Relaxed crystal structures

RhTe (P63/mmc), relaxed in r2SCAN:
{"group": "P6_3/mmc", "cell": {"a": 4.021, "c": 5.708}, "sites": [["Rh", "2a", 0, 0, 0], ["Te", "2c", "1/3", "2/3", 0.25]]}

Rh3Te2 (Cmcm), relaxed in r2SCAN:
{"group": "Cmcm", "cell": {"a": 3.704, "b": 12.54, "c": 7.764}, "sites": [["Rh", "4c", 0, 0.4635, 0.25], ["Rh", "8f", 0, 0.6609, 0.0599], ["Te", "4a", 0, 0, 0], ["Te", "4c", 0, 0.2534, 0.25]]}

RhTe2 (Fm-3m), relaxed in r2SCAN:
{"group": "Fm-3m", "cell": {"a": 6.599}, "sites": [["Rh", "4a", 0, 0, 0], ["Te", "8c", 0.25, 0.25, 0.25]]}

RhSn2 (Fm-3m), relaxed in r2SCAN:
{"group": "Fm-3m", "cell": {"a": 6.346}, "sites": [["Rh", "4a", 0, 0, 0], ["Sn", "8c", 0.25, 0.25, 0.25]]}

RhTe2 (Pnnm), relaxed in r2SCAN:
{"group": "Pnnm", "cell": {"a": 5.47, "b": 6.463, "c": 4.095}, "sites": [["Rh", "2a", 0, 0, 0], ["Te", "4g", 0.2215, 0.3674, 0]]}

RhTe (P63/mmc), relaxed in PBEsol:
{"group": "P6_3/mmc", "cell": {"a": 4.007, "c": 5.605}, "sites": [["Rh", "2a", 0, 0, 0], ["Te", "2c", "1/3", "2/3", 0.25]]}

RhTe (Pm-3m), relaxed in PBEsol:
{"group": "Pm-3m", "cell": {"a": 3.305}, "sites": [["Rh", "1a", 0, 0, 0], ["Te", "1b", 0.5, 0.5, 0.5]]}

RhTe (Fm-3m), relaxed in r2SCAN:
{"group": "Fm-3m", "cell": {"a": 5.449}, "sites": [["Rh", "4a", 0, 0, 0], ["Te", "4b", 0.5, 0.5, 0.5]]}
